Relaxed structures: Fm-3m NaCl(100) on I-42d CdGeAs2(100)

9 cells of NaCl(100) on 2 of CdGeAs2(100), with [01-1] along [001]; the film is strained by +1.2% and −4.3% in the plane and +0.8% along its normal. The learned potential PET-MAD placed the film on the substrate, for up to three pairs of terminations. DFT then relaxed up to 6 Å on each side of the interface, with the rest of the substrate held and the rest of the film rigid, and the same atoms of each slab alone.

The interface (64 As, 32 Cd, 63 Cl, 32 Ge and 63 Na atoms), relaxed in r2SCAN+rVV10:
254
Lattice="0 11.2657 0 -11.92 0 0 0 0 56" pbc="T T F"
Ge -9.542 1.925 6.552
Ge -3.582 1.925 6.552
Cd -8.89 8.522 7.898
Cd -2.93 8.522 7.898
As -6.963 6.931 8.12
As -1.003 6.931 8.12
As -9.697 3.547 8.277
As -3.737 3.547 8.277
As -7.97 1.732 8.435
As -2.01 1.732 8.435
As -10.715 10.197 8.443
As -4.755 10.197 8.443
Cd -8.752 5.803 9.736
Cd -2.792 5.803 9.736
Cd -11.816 2.871 9.782
Cd -5.856 2.871 9.782
Ge -6.031 8.477 9.755
Ge -0.071 8.477 9.755
Ge -9.02 0.016 9.884
Ge -3.06 0.016 9.884
As -10.596 7.047 11.242
As -4.636 7.047 11.242
As -7.477 9.884 11.155
As -1.517 9.884 11.155
As -10.305 1.415 11.376
As -4.345 1.415 11.376
As -7.441 4.24 11.434
As -1.481 4.24 11.434
Cd -5.96 0 12.784
Cd 0 0 12.784
Ge -8.94 2.816 12.784
Ge -2.98 2.816 12.784
Ge -5.96 5.633 12.784
Ge 0 5.633 12.784
Cd -8.94 8.449 12.784
Cd -2.98 8.449 12.784
As -10.43 4.225 14.103
As -4.47 4.225 14.103
As -7.621 1.408 14.274
As -1.661 1.408 14.274
As -7.279 7.041 14.274
As -1.319 7.041 14.274
As -10.43 9.857 14.445
As -4.47 9.857 14.445
Ge -8.94 0 15.764
Ge -2.98 0 15.764
Cd -5.96 2.816 15.764
Cd 0 2.816 15.764
Cd -8.94 5.633 15.764
Cd -2.98 5.633 15.764
Ge -5.96 8.449 15.764
Ge 0 8.449 15.764
As -7.45 9.857 17.083
As -1.49 9.857 17.083
As -10.259 1.408 17.254
As -4.299 1.408 17.254
As -10.601 7.041 17.254
As -4.641 7.041 17.254
As -7.45 4.225 17.425
As -1.49 4.225 17.425
Cd -5.96 0 18.744
Cd 0 0 18.744
Ge -8.94 2.816 18.744
Ge -2.98 2.816 18.744
Ge -5.96 5.633 18.744
Ge 0 5.633 18.744
Cd -8.94 8.449 18.744
Cd -2.98 8.449 18.744
As -10.43 4.225 20.063
As -4.47 4.225 20.063
As -7.621 1.408 20.234
As -1.661 1.408 20.234
As -7.279 7.041 20.234
As -1.319 7.041 20.234
As -10.43 9.857 20.405
As -4.47 9.857 20.405
Ge -8.94 0 21.724
Ge -2.98 0 21.724
Cd -5.96 2.816 21.724
Cd 0 2.816 21.724
Cd -8.94 5.633 21.724
Cd -2.98 5.633 21.724
Ge -5.96 8.449 21.724
Ge 0 8.449 21.724
As -7.45 9.857 23.043
As -1.49 9.857 23.043
As -10.259 1.408 23.214
As -4.299 1.408 23.214
As -10.601 7.041 23.214
As -4.641 7.041 23.214
As -7.45 4.225 23.385
As -1.49 4.225 23.385
Cd -5.96 0 24.704
Cd 0 0 24.704
Ge -8.94 2.816 24.704
Ge -2.98 2.816 24.704
Ge -5.96 5.633 24.704
Ge 0 5.633 24.704
Cd -8.94 8.449 24.704
Cd -2.98 8.449 24.704
As -10.454 4.201 26.078
As -4.487 4.201 26.063
As -1.304 7.051 26.146
As -7.626 1.397 26.235
As -1.633 1.417 26.194
As -7.299 7.022 26.169
As -10.403 9.905 26.315
As -4.465 9.896 26.252
Ge -5.991 8.542 27.532
Ge -3.025 0.011 27.64
Ge -0.015 8.522 27.569
Cd -8.962 5.643 27.744
Cd -2.952 5.665 27.658
Ge -9.001 0.026 27.762
Cd -11.862 2.694 27.825
Cd -5.856 2.656 27.793
As -1.808 9.535 28.907
As -7.674 9.57 29.004
As -4.598 7.322 29.172
As -3.947 1.503 29.301
Ge -6.219 5.667 29.252
As -10.555 7.325 29.268
As -10.056 1.491 29.402
As -1.759 4.033 29.523
Ge -0.347 5.765 29.53
As -7.617 3.968 29.556
Cd -5.687 10.997 29.779
Cd -0.024 11.115 29.815
Cl -4.7 10.213 32.444
Na -2.695 0.884 32.511
Cl -0.63 6.459 32.521
Na -10.514 8.333 32.544
Na -2.656 8.335 32.474
Cl -0.596 10.264 32.51
Na -2.625 4.524 32.611
Cl -8.604 6.44 32.611
Na -6.632 8.278 32.596
Na -10.456 0.872 32.686
Cl -0.601 2.645 32.652
Cl -4.666 2.71 32.685
Na -10.552 4.539 32.713
Na -6.612 4.584 32.683
Cl -4.597 6.424 32.674
Cl -8.554 10.221 32.653
Na -6.654 0.884 32.837
Cl -8.564 2.733 32.792
Cl -2.613 8.348 35.344
Cl -2.639 0.797 35.379
Na -4.604 2.71 35.441
Na -0.642 2.676 35.423
Cl -2.602 4.574 35.431
Na -4.597 6.446 35.426
Na -8.587 6.455 35.409
Na -0.646 6.459 35.415
Cl -10.59 8.329 35.391
Cl -6.586 8.329 35.419
Na -8.587 10.189 35.43
Na -4.612 10.194 35.411
Na -0.632 10.219 35.407
Cl -10.565 0.809 35.464
Cl -6.585 0.805 35.509
Na -8.584 2.71 35.498
Cl -10.591 4.585 35.463
Cl -6.596 4.586 35.478
Na -10.569 0.817 38.235
Na -6.596 0.817 38.235
Na -2.623 0.817 38.235
Cl -8.582 2.694 38.235
Cl -4.609 2.694 38.235
Cl -0.636 2.694 38.235
Na -10.569 4.572 38.235
Na -6.596 4.572 38.235
Na -2.623 4.572 38.235
Cl -8.582 6.449 38.235
Cl -4.609 6.449 38.235
Cl -0.636 6.449 38.235
Na -10.569 8.327 38.235
Na -6.596 8.327 38.235
Na -2.623 8.327 38.235
Cl -8.582 10.205 38.235
Cl -4.609 10.205 38.235
Cl -0.636 10.205 38.235
Cl -10.569 0.817 41.033
Cl -6.596 0.817 41.033
Cl -2.623 0.817 41.033
Na -8.582 2.694 41.033
Na -4.609 2.694 41.033
Na -0.636 2.694 41.033
Cl -10.569 4.572 41.033
Cl -6.596 4.572 41.033
Cl -2.623 4.572 41.033
Na -8.582 6.449 41.033
Na -4.609 6.449 41.033
Na -0.636 6.449 41.033
Cl -10.569 8.327 41.033
Cl -6.596 8.327 41.033
Cl -2.623 8.327 41.033
Na -8.582 10.205 41.033
Na -4.609 10.205 41.033
Na -0.636 10.205 41.033
Na -10.569 0.817 43.83
Na -6.596 0.817 43.83
Na -2.623 0.817 43.83
Cl -8.582 2.694 43.83
Cl -4.609 2.694 43.83
Cl -0.636 2.694 43.83
Na -10.569 4.572 43.83
Na -6.596 4.572 43.83
Na -2.623 4.572 43.83
Cl -8.582 6.449 43.83
Cl -4.609 6.449 43.83
Cl -0.636 6.449 43.83
Na -10.569 8.327 43.83
Na -6.596 8.327 43.83
Na -2.623 8.327 43.83
Cl -8.582 10.205 43.83
Cl -4.609 10.205 43.83
Cl -0.636 10.205 43.83
Cl -10.566 0.818 46.613
Cl -6.593 0.818 46.613
Cl -2.619 0.818 46.613
Na -8.573 2.7 46.644
Na -4.6 2.7 46.644
Na -0.627 2.7 46.644
Cl -10.566 4.573 46.613
Cl -6.593 4.573 46.613
Cl -2.619 4.573 46.613
Na -8.573 6.455 46.644
Na -4.6 6.455 46.644
Na -0.627 6.455 46.644
Cl -10.566 8.328 46.613
Cl -6.593 8.328 46.613
Cl -2.619 8.328 46.613
Na -8.573 10.21 46.644
Na -4.6 10.21 46.644
Na -0.627 10.21 46.644
Na -10.567 0.817 49.366
Na -6.594 0.817 49.366
Na -2.62 0.817 49.366
Na -10.567 4.572 49.366
Na -6.594 4.572 49.366
Na -2.62 4.572 49.366
Na -10.567 8.327 49.366
Na -6.594 8.327 49.366
Na -2.62 8.327 49.366
Cl -8.581 2.693 49.478
Cl -4.607 2.693 49.478
Cl -0.634 2.693 49.478
Cl -8.581 6.448 49.478
Cl -4.607 6.448 49.478
Cl -0.634 6.448 49.478
Cl -8.581 10.204 49.478
Cl -4.607 10.204 49.478
Cl -0.634 10.204 49.478

The strained slab of Fm-3m NaCl(100) alone (63 Cl and 63 Na atoms), relaxed in r2SCAN+rVV10:
126
Lattice="0 11.2657 0 -11.92 0 0 0 0 30.24" pbc="T T F"
Cl -8.578 2.678 6.679
Cl -4.605 2.678 6.68
Cl -0.629 2.678 6.682
Cl -8.578 6.433 6.681
Cl -4.604 6.433 6.679
Cl -0.632 6.433 6.684
Cl -8.576 10.189 6.682
Cl -4.604 10.189 6.678
Cl -0.63 10.188 6.679
Na -10.564 0.8 6.794
Na -6.593 0.8 6.795
Na -2.616 0.802 6.795
Na -10.566 4.558 6.792
Na -6.592 4.556 6.795
Na -2.615 4.555 6.794
Na -10.564 8.311 6.796
Na -6.592 8.312 6.794
Na -2.618 8.312 6.793
Cl -10.565 0.8 9.537
Cl -6.592 0.802 9.539
Cl -2.617 0.801 9.537
Na -8.581 2.68 9.498
Na -4.604 2.678 9.501
Na -0.63 2.678 9.505
Cl -10.565 4.557 9.539
Cl -6.59 4.557 9.538
Cl -2.617 4.555 9.54
Na -8.578 6.435 9.504
Na -4.605 6.435 9.497
Na -0.632 6.436 9.502
Cl -10.566 8.312 9.538
Cl -6.593 8.312 9.536
Cl -2.621 8.312 9.537
Na -8.578 10.189 9.503
Na -4.606 10.191 9.502
Na -0.632 10.189 9.501
Na -10.565 0.804 12.32
Na -6.592 0.804 12.32
Na -2.618 0.804 12.32
Cl -8.578 2.681 12.32
Cl -4.605 2.681 12.32
Cl -0.632 2.681 12.32
Na -10.565 4.559 12.32
Na -6.592 4.559 12.32
Na -2.618 4.559 12.32
Cl -8.578 6.437 12.32
Cl -4.605 6.437 12.32
Cl -0.632 6.437 12.32
Na -10.565 8.314 12.32
Na -6.592 8.314 12.32
Na -2.618 8.314 12.32
Cl -8.578 10.192 12.32
Cl -4.605 10.192 12.32
Cl -0.632 10.192 12.32
Cl -10.565 0.804 15.117
Cl -6.592 0.804 15.117
Cl -2.618 0.804 15.117
Na -8.578 2.681 15.117
Na -4.605 2.681 15.117
Na -0.632 2.681 15.117
Cl -10.565 4.559 15.117
Cl -6.592 4.559 15.117
Cl -2.618 4.559 15.117
Na -8.578 6.437 15.117
Na -4.605 6.437 15.117
Na -0.632 6.437 15.117
Cl -10.565 8.314 15.117
Cl -6.592 8.314 15.117
Cl -2.618 8.314 15.117
Na -8.578 10.192 15.117
Na -4.605 10.192 15.117
Na -0.632 10.192 15.117
Na -10.565 0.804 17.915
Na -6.592 0.804 17.915
Na -2.618 0.804 17.915
Cl -8.578 2.681 17.915
Cl -4.605 2.681 17.915
Cl -0.632 2.681 17.915
Na -10.565 4.559 17.915
Na -6.592 4.559 17.915
Na -2.618 4.559 17.915
Cl -8.578 6.437 17.915
Cl -4.605 6.437 17.915
Cl -0.632 6.437 17.915
Na -10.565 8.314 17.915
Na -6.592 8.314 17.915
Na -2.618 8.314 17.915
Cl -8.578 10.192 17.915
Cl -4.605 10.192 17.915
Cl -0.632 10.192 17.915
Cl -10.562 0.805 20.698
Cl -6.589 0.805 20.698
Cl -2.615 0.805 20.698
Na -8.569 2.687 20.729
Na -4.596 2.687 20.729
Na -0.623 2.687 20.729
Cl -10.562 4.56 20.698
Cl -6.589 4.56 20.698
Cl -2.615 4.56 20.698
Na -8.569 6.442 20.729
Na -4.596 6.442 20.729
Na -0.623 6.442 20.729
Cl -10.562 8.316 20.698
Cl -6.589 8.316 20.698
Cl -2.615 8.316 20.698
Na -8.569 10.198 20.729
Na -4.596 10.198 20.729
Na -0.623 10.198 20.729
Na -10.563 0.804 23.451
Na -6.59 0.804 23.451
Na -2.616 0.804 23.451
Na -10.563 4.559 23.451
Na -6.59 4.559 23.451
Na -2.616 4.559 23.451
Na -10.563 8.314 23.451
Na -6.59 8.314 23.451
Na -2.616 8.314 23.451
Cl -8.576 2.68 23.562
Cl -4.603 2.68 23.562
Cl -0.63 2.68 23.562
Cl -8.576 6.436 23.562
Cl -4.603 6.436 23.562
Cl -0.63 6.436 23.562
Cl -8.576 10.191 23.562
Cl -4.603 10.191 23.562
Cl -0.63 10.191 23.562

The interface (64 As, 32 Cd, 63 Cl, 32 Ge and 63 Na atoms), relaxed in r2SCAN+rVV10:
254
Lattice="0 11.2657 0 -11.92 0 0 0 0 57.6" pbc="T T F"
As -7.054 0.452 7.023
As -1.094 0.452 7.023
As -11.176 10.051 7.231
As -5.216 10.051 7.231
Ge -8.968 11.015 8.577
Ge -3.008 11.015 8.577
Ge -6.465 8.421 8.68
Ge -0.505 8.421 8.68
Cd -6.384 2.296 8.759
Cd -0.424 2.296 8.759
Cd -8.351 6.512 8.867
Cd -2.391 6.512 8.867
As -10.137 1.492 9.896
As -4.177 1.492 9.896
As -10.712 7.091 9.902
As -4.752 7.091 9.902
As -7.474 4.28 10.115
As -1.514 4.28 10.115
As -7.612 9.88 10.242
As -1.652 9.88 10.242
Cd -11.797 0.12 11.487
Cd -5.838 0.12 11.487
Ge -8.937 2.848 11.5
Ge -2.977 2.848 11.5
Ge -11.874 5.62 11.475
Ge -5.914 5.62 11.475
Cd -9.107 8.306 11.61
Cd -3.147 8.306 11.61
As -10.43 4.225 12.832
As -4.47 4.225 12.832
As -7.621 1.408 13.003
As -1.661 1.408 13.003
As -7.279 7.041 13.003
As -1.319 7.041 13.003
As -10.43 9.857 13.174
As -4.47 9.857 13.174
Ge -8.94 0 14.493
Ge -2.98 0 14.493
Cd -5.96 2.816 14.493
Cd 0 2.816 14.493
Cd -8.94 5.633 14.493
Cd -2.98 5.633 14.493
Ge -5.96 8.449 14.493
Ge 0 8.449 14.493
As -7.45 9.857 15.812
As -1.49 9.857 15.812
As -10.259 1.408 15.983
As -4.299 1.408 15.983
As -10.601 7.041 15.983
As -4.641 7.041 15.983
As -7.45 4.225 16.154
As -1.49 4.225 16.154
Cd -5.96 0 17.473
Cd 0 0 17.473
Ge -8.94 2.816 17.473
Ge -2.98 2.816 17.473
Ge -5.96 5.633 17.473
Ge 0 5.633 17.473
Cd -8.94 8.449 17.473
Cd -2.98 8.449 17.473
As -10.43 4.225 18.792
As -4.47 4.225 18.792
As -7.621 1.408 18.963
As -1.661 1.408 18.963
As -7.279 7.041 18.963
As -1.319 7.041 18.963
As -10.43 9.857 19.134
As -4.47 9.857 19.134
Ge -8.94 0 20.453
Ge -2.98 0 20.453
Cd -5.96 2.816 20.453
Cd 0 2.816 20.453
Cd -8.94 5.633 20.453
Cd -2.98 5.633 20.453
Ge -5.96 8.449 20.453
Ge 0 8.449 20.453
As -7.45 9.857 21.772
As -1.49 9.857 21.772
As -10.259 1.408 21.943
As -4.299 1.408 21.943
As -10.601 7.041 21.943
As -4.641 7.041 21.943
As -7.45 4.225 22.114
As -1.49 4.225 22.114
Cd -5.96 0 23.433
Cd 0 0 23.433
Ge -8.94 2.816 23.433
Ge -2.98 2.816 23.433
Ge -5.96 5.633 23.433
Ge 0 5.633 23.433
Cd -8.94 8.449 23.433
Cd -2.98 8.449 23.433
As -10.43 4.225 24.752
As -4.47 4.225 24.752
As -7.621 1.408 24.923
As -1.661 1.408 24.923
As -7.279 7.041 24.923
As -1.319 7.041 24.923
As -10.43 9.857 25.094
As -4.47 9.857 25.094
Cd -11.721 2.634 26.31
Cd -5.745 2.622 26.316
Cd -9.043 5.726 26.442
Cd -3.103 5.743 26.445
Ge -5.971 8.498 26.419
Ge -0.015 8.501 26.411
Ge -8.975 11.24 26.438
Ge -3.015 11.243 26.448
As -7.259 4.213 27.658
As -1.35 4.191 27.652
As -7.415 9.934 27.823
As -1.448 9.937 27.827
As -10.153 1.415 28.021
As -10.723 7.121 27.973
As -4.756 7.141 28.012
As -4.202 1.402 28.052
Cd -8.56 7.98 29.141
Cd -6.56 0.88 29.177
Cd -0.581 0.898 29.155
Ge -8.447 2.766 29.186
Ge -2.502 2.766 29.229
Cd -2.559 7.967 29.16
Ge -11.902 5.386 29.252
Ge -5.941 5.41 29.306
As -9.72 4.411 30.583
As -3.742 4.449 30.643
As -7.891 6.105 30.803
As -1.841 6.102 30.817
Cl -6.556 1.177 33.513
Cl -10.533 1.183 33.582
Cl -2.557 1.174 33.601
Cl -10.526 8.681 33.59
Cl -6.529 8.691 33.649
Na -8.559 3.09 33.748
Cl -2.6 8.702 33.659
Na -8.541 10.56 33.738
Na -4.542 3.055 33.751
Na -0.584 3.075 33.822
Cl -6.51 4.893 33.849
Na -8.51 6.792 33.796
Na -4.556 6.783 33.849
Na -0.63 6.802 33.788
Na -4.564 10.58 33.769
Na -0.585 10.553 33.781
Cl -10.558 4.97 33.893
Cl -2.58 4.9 33.992
Na -10.52 1.181 36.498
Na -6.556 1.186 36.484
Na -2.573 1.184 36.499
Cl -8.54 3.041 36.544
Na -10.52 8.682 36.489
Na -6.549 8.694 36.511
Na -2.582 8.694 36.518
Cl -8.538 10.572 36.504
Cl -4.568 10.579 36.523
Cl -0.585 10.569 36.526
Cl -4.569 3.025 36.567
Cl -0.58 3.033 36.587
Na -10.529 4.944 36.593
Na -6.544 4.924 36.573
Na -2.578 4.928 36.64
Cl -8.528 6.827 36.567
Cl -4.569 6.831 36.595
Cl -0.594 6.84 36.581
Cl -10.523 1.18 39.352
Cl -6.55 1.18 39.352
Cl -2.577 1.18 39.352
Na -8.537 3.058 39.352
Na -4.563 3.058 39.352
Na -0.59 3.058 39.352
Cl -10.523 4.935 39.352
Cl -6.55 4.935 39.352
Cl -2.577 4.935 39.352
Na -8.537 6.813 39.352
Na -4.563 6.813 39.352
Na -0.59 6.813 39.352
Cl -10.523 8.69 39.352
Cl -6.55 8.69 39.352
Cl -2.577 8.69 39.352
Na -8.537 10.568 39.352
Na -4.563 10.568 39.352
Na -0.59 10.568 39.352
Na -10.523 1.18 42.15
Na -6.55 1.18 42.15
Na -2.577 1.18 42.15
Cl -8.537 3.058 42.15
Cl -4.563 3.058 42.15
Cl -0.59 3.058 42.15
Na -10.523 4.935 42.15
Na -6.55 4.935 42.15
Na -2.577 4.935 42.15
Cl -8.537 6.813 42.15
Cl -4.563 6.813 42.15
Cl -0.59 6.813 42.15
Na -10.523 8.69 42.15
Na -6.55 8.69 42.15
Na -2.577 8.69 42.15
Cl -8.537 10.568 42.15
Cl -4.563 10.568 42.15
Cl -0.59 10.568 42.15
Cl -10.523 1.18 44.947
Cl -6.55 1.18 44.947
Cl -2.577 1.18 44.947
Na -8.537 3.058 44.947
Na -4.563 3.058 44.947
Na -0.59 3.058 44.947
Cl -10.523 4.935 44.947
Cl -6.55 4.935 44.947
Cl -2.577 4.935 44.947
Na -8.537 6.813 44.947
Na -4.563 6.813 44.947
Na -0.59 6.813 44.947
Cl -10.523 8.69 44.947
Cl -6.55 8.69 44.947
Cl -2.577 8.69 44.947
Na -8.537 10.568 44.947
Na -4.563 10.568 44.947
Na -0.59 10.568 44.947
Cl -8.534 3.059 47.73
Cl -4.56 3.059 47.73
Cl -0.587 3.059 47.73
Cl -8.534 6.814 47.73
Cl -4.56 6.814 47.73
Cl -0.587 6.814 47.73
Cl -8.534 10.569 47.73
Cl -4.56 10.569 47.73
Cl -0.587 10.569 47.73
Na -10.514 1.186 47.761
Na -6.541 1.186 47.761
Na -2.568 1.186 47.761
Na -10.514 4.941 47.761
Na -6.541 4.941 47.761
Na -2.568 4.941 47.761
Na -10.514 8.696 47.761
Na -6.541 8.696 47.761
Na -2.568 8.696 47.761
Na -8.535 3.058 50.483
Na -4.561 3.058 50.483
Na -0.588 3.058 50.483
Na -8.535 6.813 50.483
Na -4.561 6.813 50.483
Na -0.588 6.813 50.483
Na -8.535 10.568 50.483
Na -4.561 10.568 50.483
Na -0.588 10.568 50.483
Cl -10.521 1.179 50.595
Cl -6.548 1.179 50.595
Cl -2.575 1.179 50.595
Cl -10.521 4.934 50.595
Cl -6.548 4.934 50.595
Cl -2.575 4.934 50.595
Cl -10.521 8.689 50.595
Cl -6.548 8.689 50.595
Cl -2.575 8.689 50.595
